Relaxed structures from a DFT study of Zr in place of Ti at the 180° domain wall on (100) in tetragonal PbTiO3

They can include metastable forms and reference structures, such as a clean host or a free molecule. Learned potentials proposed many of the starting structures, and made any amorphous part.

The defect with the wall at one place (O243Pb81Ti80Zr), relaxed in r2SCAN+rVV10:
405
Lattice="12.3987 0 0 0 11.7158 0 0.0004 0.0001 35.1343" pbc="T T T"
Pb 4.102 0.198 0.005
Pb 8.236 0.198 0.004
Pb 12.371 0.198 0.003
O 2.038 1.867 0.003
O 6.171 1.868 0.003
O 10.303 1.868 0.003
Pb 4.101 4.103 0.005
Pb 8.237 4.103 0.004
Pb 12.372 4.103 0.003
O 2.038 5.773 0.003
O 6.171 5.773 0.003
O 10.303 5.773 0.003
Pb 4.102 8.008 0.005
Pb 8.236 8.008 0.004
Pb 12.371 8.008 0.004
O 2.038 9.678 0.003
O 6.172 9.678 0.003
O 10.303 9.678 0.003
O 0.076 1.921 1.921
O 4.21 1.921 1.921
O 8.342 1.921 1.921
Ti 1.888 2.01 1.945
Ti 6.021 2.01 1.944
Ti 10.154 2.01 1.944
O 0.076 5.826 1.921
O 4.21 5.827 1.92
O 8.342 5.826 1.921
Ti 1.888 5.915 1.946
Ti 6.021 5.915 1.944
Ti 10.154 5.915 1.944
O 0.076 9.732 1.921
O 4.21 9.732 1.92
O 8.343 9.732 1.921
Ti 1.888 9.82 1.945
Ti 6.021 9.821 1.945
Ti 10.154 9.821 1.945
O 2.149 3.881 1.964
O 6.282 3.881 1.964
O 10.415 3.881 1.965
O 2.149 7.786 1.963
O 6.282 7.786 1.964
O 10.415 7.786 1.964
O 2.149 11.692 1.964
O 6.282 11.691 1.964
O 10.415 11.691 1.965
Pb 3.771 0.032 3.903
Pb 7.905 0.031 3.902
Pb 12.037 0.032 3.902
O 2.188 1.927 3.902
O 6.321 1.927 3.903
O 10.454 1.927 3.903
Pb 3.771 3.936 3.904
Pb 7.905 3.937 3.902
Pb 12.037 3.936 3.903
O 2.188 5.833 3.902
O 6.322 5.833 3.903
O 10.454 5.832 3.903
Pb 3.771 7.841 3.903
Pb 7.905 7.842 3.902
Pb 12.037 7.841 3.902
O 2.188 9.738 3.902
O 6.322 9.738 3.902
O 10.454 9.738 3.903
O 0.095 1.938 5.846
O 4.23 1.938 5.845
O 8.362 1.938 5.846
Ti 6 1.952 5.848
Ti 10.133 1.952 5.849
O 2.189 3.893 5.85
O 0.095 5.843 5.846
O 4.23 5.844 5.845
O 8.362 5.843 5.846
Ti 6 5.857 5.849
Ti 10.133 5.857 5.849
O 0.096 9.748 5.846
O 4.23 9.749 5.845
O 8.363 9.749 5.846
Ti 1.867 9.762 5.848
Ti 6 9.762 5.848
Ti 10.133 9.762 5.849
Ti 1.866 1.952 5.85
O 6.324 3.893 5.852
O 10.456 3.893 5.852
Ti 1.866 5.857 5.85
O 2.189 7.798 5.85
O 6.324 7.798 5.852
O 10.456 7.798 5.852
O 2.189 11.704 5.85
O 6.323 11.704 5.852
O 10.456 11.704 5.852
O 2.191 1.94 7.799
O 6.325 1.94 7.801
O 10.456 1.94 7.802
Pb 3.77 3.901 7.804
Pb 7.906 3.902 7.8
Pb 12.037 3.901 7.803
O 2.191 5.844 7.799
O 6.325 5.844 7.801
O 10.456 5.844 7.802
Pb 3.771 7.805 7.801
Pb 7.906 7.807 7.8
Pb 12.037 7.806 7.802
O 6.327 9.75 7.8
O 10.457 9.749 7.8
O 2.192 9.75 7.797
Pb 3.772 11.713 7.801
Pb 7.906 11.712 7.8
Pb 12.037 11.712 7.802
O 4.234 1.941 9.749
Ti 6.003 1.945 9.749
O 2.191 3.894 9.745
O 4.234 5.846 9.749
O 2.188 7.798 9.745
Ti 1.866 9.755 9.745
O 4.235 9.752 9.745
Ti 6.004 9.755 9.749
O 8.364 9.751 9.748
O 2.189 11.706 9.745
O 0.095 1.942 9.752
Ti 1.865 1.945 9.753
O 8.363 1.941 9.751
Ti 10.132 1.944 9.752
O 6.327 3.894 9.753
O 10.454 3.893 9.754
O 0.094 5.843 9.753
Ti 1.865 5.849 9.753
O 8.363 5.845 9.751
Ti 6.003 5.85 9.75
Ti 10.133 5.85 9.752
O 6.326 7.799 9.752
O 10.455 7.798 9.752
O 0.095 9.751 9.75
Ti 10.133 9.755 9.751
O 6.326 11.705 9.752
O 10.455 11.705 9.751
Pb 3.775 0 11.694
O 2.192 1.945 11.695
O 6.328 1.939 11.705
O 10.451 1.937 11.706
Pb 3.768 3.902 11.701
Pb 7.91 3.905 11.696
Pb 12.033 3.902 11.701
O 2.192 5.841 11.695
O 6.329 5.845 11.705
O 10.451 5.842 11.705
Pb 3.774 7.8 11.695
Pb 7.908 7.809 11.703
Pb 12.034 7.806 11.706
O 2.2 9.751 11.683
O 6.335 9.751 11.701
O 10.449 9.75 11.701
Pb 7.908 11.709 11.7
Pb 12.034 11.71 11.701
O 2.193 -0.001 13.634
O 2.189 3.895 13.627
O 2.193 7.788 13.63
O 0.089 9.748 13.644
O 4.245 9.749 13.632
Ti 1.863 9.761 13.628
O 0.087 1.935 13.662
O 4.243 1.933 13.663
O 8.358 1.936 13.664
Ti 1.858 1.957 13.654
Ti 6.019 1.956 13.652
Ti 10.129 1.955 13.658
O 6.333 3.893 13.658
O 10.448 3.89 13.657
O 0.085 5.839 13.656
Ti 1.854 5.848 13.655
O 8.359 5.84 13.661
O 4.244 5.855 13.664
Ti 6.019 5.858 13.657
Ti 10.13 5.856 13.66
O 6.33 7.799 13.661
O 10.45 7.796 13.654
Ti 6.009 9.763 13.652
O 8.36 9.75 13.66
Ti 10.132 9.761 13.657
O 6.331 11.705 13.662
O 10.456 11.702 13.659
O 2.216 9.741 15.516
Pb 7.918 0.024 15.615
Pb 12.018 0.044 15.596
Pb 3.796 0.092 15.556
O 6.328 1.927 15.616
O 10.448 1.919 15.61
O 2.189 1.961 15.59
Pb 3.768 3.925 15.611
Pb 7.922 3.944 15.61
Pb 12.029 3.933 15.62
O 2.185 5.814 15.591
O 6.329 5.833 15.613
O 10.443 5.829 15.61
Pb 3.792 7.764 15.551
Pb 12.009 7.832 15.622
Pb 7.922 7.862 15.629
O 6.323 9.742 15.618
O 10.427 9.734 15.603
O 2.18 0.091 17.534
O 2.182 3.888 17.547
O 10.388 3.875 17.549
O 2.17 7.705 17.526
O 0.056 1.941 17.586
O 8.342 1.915 17.61
Ti 1.864 1.999 17.584
O 4.243 1.96 17.603
Ti 6.046 2.018 17.566
Ti 10.161 2.011 17.587
O 6.321 3.886 17.574
O 0.058 5.797 17.588
O 4.232 5.793 17.589
O 8.334 5.819 17.609
Ti 1.867 5.861 17.583
Ti 6.038 5.903 17.567
Ti 10.154 5.907 17.585
O 6.275 7.786 17.565
O 10.377 7.763 17.558
O 4.217 9.744 17.605
O 8.344 9.717 17.611
O 12.331 9.695 17.615
Zr 1.954 9.783 17.58
Ti 6.037 9.818 17.566
Ti 10.207 9.836 17.579
O 6.288 11.689 17.574
O 10.385 11.696 17.555
Pb 8.261 0.182 19.499
O 1.999 1.913 19.537
O 6.171 1.861 19.536
O 10.294 1.87 19.529
Pb 4.085 4.091 19.487
Pb 8.256 4.095 19.503
O 2.014 5.745 19.531
O 6.15 5.798 19.535
O 10.294 5.765 19.531
Pb 8.273 8.031 19.477
O 6.161 9.674 19.534
O 10.272 9.667 19.543
Pb 4.222 0.221 19.558
Pb 12.393 0.205 19.607
Pb 12.381 4.094 19.572
Pb 4.283 7.933 19.621
Pb 12.312 8.021 19.571
O 1.955 9.683 19.627
O 3.998 1.922 21.444
O 3.986 5.836 21.446
O 8.141 1.924 21.457
O 12.248 1.916 21.454
Ti 2.188 2.004 21.474
Ti 6.338 2.013 21.477
Ti 10.43 2.01 21.483
O 1.912 3.88 21.517
O 6.069 3.887 21.498
O 10.184 3.878 21.5
O 8.136 5.824 21.461
O 12.254 5.814 21.459
Ti 2.177 5.916 21.473
Ti 6.338 5.888 21.474
Ti 10.439 5.91 21.481
O 1.916 7.781 21.534
O 6.028 7.786 21.485
O 10.194 7.779 21.503
O 4.006 9.734 21.46
O 8.133 9.729 21.464
O 12.233 9.736 21.478
Ti 2.2 9.812 21.501
Ti 6.332 9.817 21.489
Ti 10.425 9.825 21.493
O 1.907 11.703 21.516
O 6.051 11.693 21.487
O 10.181 11.695 21.495
Pb 0.304 0.03 23.445
Pb 4.439 0.033 23.441
O 1.887 1.932 23.445
O 6.02 1.926 23.431
O 10.148 1.926 23.442
Pb 0.307 3.934 23.437
Pb 4.433 3.937 23.428
O 1.884 5.824 23.445
O 6.018 5.838 23.434
O 10.148 5.828 23.442
Pb 0.299 7.842 23.442
Pb 4.44 7.828 23.444
Pb 8.568 7.834 23.447
O 6.028 9.738 23.437
O 10.135 9.739 23.447
Pb 8.564 0.034 23.456
Pb 8.569 3.935 23.451
O 1.874 9.741 23.459
O 3.982 1.938 25.379
O 8.107 1.938 25.383
O 12.243 1.936 25.392
Ti 2.209 1.953 25.383
Ti 6.336 1.954 25.387
Ti 10.474 1.953 25.392
O 1.886 3.892 25.398
O 6.014 3.893 25.381
O 10.148 3.891 25.393
O 3.98 5.841 25.38
O 8.108 5.84 25.383
O 12.243 5.843 25.39
Ti 2.207 5.857 25.383
Ti 6.338 5.856 25.387
Ti 10.474 5.856 25.391
O 1.886 7.797 25.395
O 6.017 7.797 25.389
O 10.145 7.796 25.39
O 3.981 9.749 25.385
O 8.108 9.748 25.391
O 12.238 9.748 25.393
Ti 2.21 9.763 25.392
Ti 6.338 9.762 25.391
Ti 10.469 9.762 25.395
O 1.886 11.704 25.397
O 6.016 11.704 25.385
O 10.145 11.704 25.392
Pb 0.306 0.002 27.34
Pb 4.435 0.001 27.34
Pb 8.567 0.001 27.346
O 1.887 1.937 27.342
O 6.016 1.939 27.336
O 10.147 1.937 27.34
Pb 0.308 3.905 27.338
Pb 4.434 3.907 27.338
Pb 8.569 3.905 27.345
O 1.885 5.843 27.341
O 6.015 5.841 27.336
O 10.147 5.843 27.34
Pb 0.306 7.809 27.34
Pb 4.435 7.81 27.341
Pb 8.568 7.809 27.344
O 1.884 9.747 27.343
O 6.015 9.749 27.339
O 10.145 9.747 27.342
O 3.981 1.937 29.293
O 8.11 1.938 29.293
O 12.245 1.937 29.295
Ti 2.209 1.952 29.289
Ti 6.339 1.953 29.292
Ti 10.475 1.952 29.293
O 1.887 3.892 29.29
O 6.016 3.892 29.287
O 10.15 3.892 29.288
O 3.98 5.842 29.293
O 8.11 5.842 29.293
O 12.245 5.843 29.295
Ti 2.209 5.858 29.289
Ti 6.339 5.857 29.292
Ti 10.475 5.858 29.293
O 1.886 7.798 29.29
O 6.017 7.797 29.286
O 10.149 7.797 29.288
O 3.98 9.748 29.294
O 8.11 9.748 29.294
O 12.244 9.748 29.296
Ti 2.209 9.763 29.292
Ti 6.339 9.763 29.293
Ti 10.474 9.763 29.294
O 1.886 11.703 29.29
O 6.017 11.703 29.286
O 10.149 11.703 29.288
Pb 0.305 0.032 31.239
Pb 4.436 0.032 31.24
Pb 8.569 0.032 31.241
O 1.887 1.927 31.238
O 6.02 1.927 31.237
O 10.152 1.927 31.237
Pb 0.306 3.936 31.239
Pb 4.436 3.937 31.239
Pb 8.569 3.937 31.24
O 1.887 5.832 31.238
O 6.02 5.832 31.237
O 10.152 5.832 31.237
Pb 0.305 7.841 31.239
Pb 4.436 7.842 31.24
Pb 8.569 7.842 31.241
O 1.887 9.737 31.239
O 6.019 9.737 31.237
O 10.152 9.737 31.238
O 4 1.921 33.218
O 8.132 1.921 33.218
O 12.265 1.921 33.219
Ti 2.188 2.009 33.195
Ti 6.32 2.01 33.196
Ti 10.453 2.01 33.197
O 1.927 3.881 33.176
O 6.06 3.881 33.175
O 10.192 3.881 33.175
O 4 5.826 33.218
O 8.132 5.826 33.218
O 12.265 5.826 33.219
Ti 2.188 5.915 33.195
Ti 6.32 5.915 33.196
Ti 10.454 5.915 33.196
O 1.927 7.786 33.176
O 6.06 7.786 33.175
O 10.192 7.786 33.175
O 4 9.731 33.218
O 8.132 9.731 33.218
O 12.265 9.731 33.219
Ti 2.188 9.82 33.196
Ti 6.32 9.82 33.197
Ti 10.453 9.82 33.197
O 1.927 11.691 33.176
O 6.06 11.691 33.174
O 10.192 11.691 33.175

The defect with the wall at one place (O243Pb81Ti80Zr), relaxed in r2SCAN+rVV10:
405
Lattice="12.3987 0 0 0 11.7158 0 0.0004 0.0001 35.1343" pbc="T T T"
Pb 4.103 0.198 0.004
Pb 8.236 0.198 0.005
Pb 12.369 0.198 0.004
O 2.039 1.866 0.003
O 6.173 1.867 0.003
O 10.305 1.867 0.003
Pb 4.102 4.104 0.005
Pb 8.235 4.104 0.005
Pb 12.369 4.104 0.004
O 2.04 5.772 0.003
O 6.173 5.772 0.003
O 10.305 5.772 0.003
Pb 4.104 8.009 0.005
Pb 8.236 8.009 0.005
Pb 12.368 8.009 0.005
O 2.04 9.677 0.003
O 6.173 9.677 0.003
O 10.305 9.677 0.003
O 0.077 1.92 1.921
O 4.21 1.92 1.921
O 8.343 1.92 1.921
Ti 1.888 2.009 1.945
Ti 6.022 2.009 1.945
Ti 10.155 2.009 1.945
O 0.077 5.825 1.921
O 4.21 5.826 1.921
O 8.343 5.826 1.921
Ti 1.889 5.915 1.945
Ti 6.021 5.914 1.945
Ti 10.155 5.914 1.945
O 0.077 9.731 1.921
O 4.21 9.731 1.921
O 8.343 9.731 1.921
Ti 1.889 9.82 1.945
Ti 6.022 9.82 1.945
Ti 10.155 9.82 1.945
O 2.15 3.88 1.964
O 6.283 3.88 1.965
O 10.416 3.88 1.965
O 2.15 7.785 1.964
O 6.283 7.785 1.965
O 10.416 7.785 1.964
O 2.15 11.691 1.964
O 6.283 11.691 1.965
O 10.416 11.691 1.965
Pb 3.771 0.031 3.903
Pb 7.904 0.03 3.903
Pb 12.037 0.031 3.903
O 2.188 1.926 3.903
O 6.322 1.927 3.903
O 10.455 1.927 3.903
Pb 3.77 3.935 3.904
Pb 7.904 3.935 3.903
Pb 12.037 3.936 3.904
O 2.188 5.832 3.903
O 6.322 5.832 3.903
O 10.454 5.832 3.903
Pb 3.771 7.84 3.903
Pb 7.904 7.841 3.903
Pb 12.037 7.841 3.904
O 2.189 9.737 3.902
O 6.322 9.737 3.903
O 10.455 9.737 3.903
O 0.095 1.937 5.847
O 4.229 1.937 5.846
O 8.363 1.937 5.847
Ti 6 1.951 5.85
Ti 10.133 1.951 5.85
O 0.095 5.842 5.847
O 4.229 5.843 5.846
O 8.363 5.843 5.847
Ti 6 5.856 5.85
Ti 10.133 5.856 5.85
O 0.096 9.748 5.846
O 4.229 9.748 5.846
O 8.363 9.748 5.846
Ti 1.867 9.761 5.848
Ti 6 9.761 5.849
Ti 10.134 9.761 5.85
Ti 1.866 1.951 5.851
O 2.189 3.892 5.851
O 6.323 3.892 5.853
O 10.456 3.892 5.853
Ti 1.866 5.856 5.851
O 2.189 7.797 5.851
O 6.323 7.797 5.853
O 10.456 7.797 5.853
O 2.189 11.703 5.851
O 6.323 11.703 5.853
O 10.456 11.703 5.853
O 2.189 1.939 7.8
O 6.324 1.939 7.802
O 10.456 1.939 7.803
Pb 3.769 3.9 7.804
Pb 7.905 3.9 7.802
Pb 12.037 3.9 7.805
O 2.189 5.843 7.8
O 6.324 5.844 7.802
O 10.456 5.843 7.803
Pb 3.771 7.804 7.802
Pb 7.905 7.805 7.801
Pb 12.037 7.805 7.804
O 2.191 9.749 7.798
O 6.326 9.749 7.8
O 10.457 9.749 7.801
Pb 3.771 11.712 7.802
Pb 7.905 11.71 7.802
Pb 12.037 11.711 7.804
O 2.19 3.893 9.747
O 2.188 7.797 9.748
Ti 1.865 9.753 9.746
O 4.233 9.751 9.746
O 8.363 9.751 9.749
O 2.188 11.705 9.748
O 0.094 1.942 9.755
Ti 1.864 1.943 9.754
O 4.231 1.941 9.75
Ti 6.001 1.943 9.751
O 8.363 1.941 9.752
Ti 10.132 1.942 9.753
O 6.325 3.893 9.752
O 10.454 3.893 9.755
O 0.094 5.843 9.755
Ti 1.864 5.847 9.754
O 4.231 5.845 9.75
Ti 6.001 5.848 9.752
O 8.363 5.845 9.752
Ti 10.132 5.848 9.753
O 6.324 7.798 9.752
O 10.454 7.798 9.754
O 0.095 9.751 9.751
Ti 6.002 9.753 9.75
Ti 10.133 9.753 9.752
O 6.324 11.704 9.752
O 10.455 11.704 9.753
O 2.19 1.947 11.7
O 6.324 1.94 11.705
O 10.451 1.94 11.708
Pb 3.769 3.896 11.704
Pb 7.906 3.896 11.699
Pb 12.035 3.896 11.705
O 2.19 5.839 11.699
O 6.325 5.845 11.705
O 10.451 5.844 11.708
Pb 3.776 7.796 11.697
Pb 7.905 7.803 11.702
Pb 12.034 7.801 11.708
O 2.198 9.751 11.686
O 6.331 9.751 11.7
O 10.45 9.751 11.703
Pb 3.775 11.71 11.696
Pb 7.905 11.704 11.702
Pb 12.034 11.704 11.707
O 2.192 3.894 13.642
O 2.194 7.789 13.636
O 0.091 9.751 13.643
Ti 1.864 9.753 13.629
O 4.243 9.751 13.629
O 8.354 9.751 13.649
O 2.194 11.714 13.638
O 0.09 1.942 13.659
Ti 1.859 1.948 13.656
O 4.239 1.934 13.665
Ti 6.015 1.944 13.657
O 8.357 1.942 13.656
Ti 10.124 1.946 13.656
O 6.326 3.893 13.659
O 10.449 3.892 13.661
O 0.09 5.843 13.658
Ti 1.859 5.843 13.657
Ti 6.014 5.847 13.658
O 8.357 5.842 13.655
Ti 10.125 5.844 13.657
O 4.239 5.853 13.664
O 6.325 7.798 13.66
O 10.45 7.797 13.659
Ti 6.008 9.753 13.653
Ti 10.124 9.753 13.656
O 6.325 11.704 13.661
O 10.451 11.705 13.66
O 2.224 9.749 15.524
Pb 12.001 0.002 15.606
Pb 3.802 0.052 15.556
O 6.324 1.937 15.614
O 10.448 1.938 15.615
O 2.192 1.958 15.604
Pb 3.78 3.9 15.608
Pb 7.904 3.902 15.618
Pb 12.027 3.899 15.619
O 2.192 5.828 15.603
O 6.324 5.845 15.614
O 10.447 5.842 15.614
Pb 3.801 7.748 15.557
Pb 7.906 7.82 15.629
Pb 12.001 7.798 15.611
O 6.321 9.749 15.616
O 10.422 9.749 15.601
Pb 7.905 11.697 15.627
O 10.425 -0.001 17.572
O 2.23 0.08 17.571
O 8.352 1.942 17.577
O 0.089 1.952 17.578
Ti 1.863 1.973 17.575
O 4.247 1.963 17.579
Ti 6.013 1.957 17.574
Ti 10.122 1.954 17.575
O 2.211 3.894 17.57
O 6.342 3.892 17.571
O 10.445 3.891 17.571
O 0.089 5.828 17.576
Ti 1.863 5.828 17.575
O 4.245 5.816 17.577
O 8.352 5.834 17.578
Ti 6.011 5.852 17.576
Ti 10.123 5.853 17.576
O 2.231 7.71 17.571
O 6.324 7.798 17.571
O 10.422 7.782 17.571
O 4.229 9.748 17.577
O 8.358 9.745 17.577
O 12.336 9.741 17.58
Zr 1.898 9.759 17.573
Ti 6.002 9.761 17.575
Ti 10.155 9.764 17.575
O 6.325 11.7 17.57
Pb 7.905 0.017 19.517
Pb 12 0.04 19.538
O 2.191 1.949 19.539
O 6.319 1.922 19.529
O 10.444 1.926 19.528
Pb 3.783 3.939 19.536
Pb 7.907 3.94 19.526
Pb 12.023 3.935 19.529
O 2.187 5.815 19.54
O 6.322 5.831 19.528
O 10.444 5.831 19.528
Pb 11.997 7.835 19.535
Pb 7.911 7.858 19.513
O 6.317 9.737 19.527
O 10.416 9.734 19.543
Pb 3.809 0.098 19.583
Pb 3.801 7.789 19.593
O 2.224 9.724 19.62
O 0.07 1.923 21.514
O 4.22 1.911 21.509
O 8.333 1.918 21.519
Ti 1.878 2.014 21.495
Ti 6.041 2.013 21.494
Ti 10.143 2.012 21.5
O 2.155 3.881 21.493
O 6.285 3.878 21.471
O 10.402 3.88 21.467
O 0.068 5.822 21.518
O 4.222 5.828 21.513
O 8.335 5.824 21.518
Ti 1.875 5.908 21.494
Ti 6.041 5.916 21.496
Ti 10.145 5.909 21.5
O 2.157 7.773 21.5
O 6.282 7.785 21.468
O 10.41 7.783 21.473
O 0.072 9.731 21.533
O 4.223 9.728 21.547
O 8.333 9.731 21.524
Ti 1.887 9.828 21.518
Ti 6.032 9.819 21.499
Ti 10.145 9.819 21.498
O 2.152 11.701 21.493
O 6.281 11.688 21.47
O 10.411 11.691 21.47
Pb 4.116 0.204 23.438
Pb 8.235 0.194 23.445
Pb 12.369 0.201 23.444
O 2.032 1.877 23.443
O 6.171 1.863 23.438
O 10.298 1.868 23.435
Pb 4.097 4.11 23.424
O 2.035 5.761 23.444
O 6.175 5.773 23.438
O 10.294 5.772 23.437
Pb 4.098 8.011 23.438
Pb 8.238 8.011 23.445
Pb 12.366 8.013 23.439
O 6.186 9.677 23.443
O 10.294 9.676 23.441
Pb 8.244 4.103 23.455
Pb 12.386 4.102 23.455
O 2.043 9.671 23.457
O 4.001 1.921 25.36
O 8.132 1.919 25.357
O 12.26 1.921 25.357
Ti 2.191 2.008 25.381
Ti 6.32 2.012 25.383
Ti 10.449 2.01 25.384
O 1.921 3.879 25.408
O 6.064 3.879 25.402
O 10.186 3.88 25.399
O 4.002 5.82 25.36
O 8.132 5.824 25.361
O 12.262 5.822 25.357
Ti 2.19 5.915 25.384
Ti 6.319 5.916 25.381
Ti 10.451 5.915 25.384
O 1.93 7.783 25.408
O 6.062 7.785 25.406
O 10.192 7.784 25.402
O 4.004 9.732 25.366
O 8.134 9.729 25.367
O 12.263 9.731 25.357
Ti 2.193 9.821 25.389
Ti 6.321 9.82 25.384
Ti 10.451 9.821 25.384
O 1.926 11.692 25.404
O 6.062 11.69 25.402
O 10.19 11.691 25.399
Pb 0.306 0.037 27.341
Pb 4.441 0.035 27.341
Pb 8.57 0.035 27.342
O 1.887 1.924 27.342
O 6.023 1.924 27.34
O 10.153 1.925 27.34
Pb 0.307 3.939 27.341
Pb 4.438 3.942 27.338
Pb 8.569 3.942 27.343
O 1.887 5.828 27.342
O 6.021 5.828 27.341
O 10.154 5.829 27.34
Pb 0.307 7.845 27.34
Pb 4.439 7.846 27.341
Pb 8.569 7.847 27.34
O 1.886 9.736 27.344
O 6.022 9.736 27.343
O 10.155 9.736 27.341
O 3.982 1.933 29.289
O 8.115 1.934 29.289
O 12.247 1.933 29.29
Ti 2.21 1.96 29.289
Ti 6.342 1.96 29.29
Ti 10.475 1.96 29.29
O 1.887 3.89 29.29
O 6.02 3.89 29.289
O 10.152 3.891 29.289
O 3.982 5.838 29.289
O 8.114 5.838 29.288
O 12.247 5.839 29.29
Ti 2.21 5.865 29.289
Ti 6.342 5.865 29.289
Ti 10.476 5.865 29.29
O 1.887 7.796 29.289
O 6.02 7.796 29.289
O 10.153 7.796 29.289
O 3.982 9.744 29.29
O 8.115 9.744 29.289
O 12.248 9.744 29.291
Ti 2.21 9.77 29.291
Ti 6.343 9.77 29.29
Ti 10.476 9.77 29.29
O 1.886 11.701 29.29
O 6.02 11.701 29.29
O 10.152 11.701 29.289
Pb 0.306 0.036 31.24
Pb 4.439 0.035 31.24
Pb 8.572 0.035 31.24
O 1.889 1.924 31.237
O 6.022 1.925 31.237
O 10.154 1.924 31.237
Pb 0.306 3.941 31.24
Pb 4.439 3.941 31.24
Pb 8.572 3.941 31.24
O 1.889 5.829 31.237
O 6.022 5.829 31.237
O 10.154 5.83 31.237
Pb 0.306 7.846 31.24
Pb 4.439 7.846 31.241
Pb 8.572 7.846 31.24
O 1.889 9.735 31.238
O 6.021 9.735 31.238
O 10.154 9.735 31.237
O 4.001 1.919 33.218
O 8.133 1.919 33.218
O 12.266 1.919 33.218
Ti 2.189 2.01 33.195
Ti 6.322 2.01 33.196
Ti 10.454 2.01 33.196
O 1.928 3.88 33.175
O 6.061 3.88 33.175
O 10.194 3.88 33.175
O 4.001 5.824 33.218
O 8.133 5.824 33.218
O 12.266 5.824 33.218
Ti 2.189 5.915 33.196
Ti 6.322 5.915 33.196
Ti 10.455 5.915 33.196
O 1.928 7.785 33.175
O 6.061 7.785 33.175
O 10.194 7.785 33.175
O 4 9.73 33.218
O 8.133 9.73 33.218
O 12.266 9.73 33.218
Ti 2.189 9.82 33.196
Ti 6.322 9.82 33.196
Ti 10.455 9.82 33.196
O 1.928 11.69 33.175
O 6.061 11.69 33.175
O 10.194 11.69 33.175
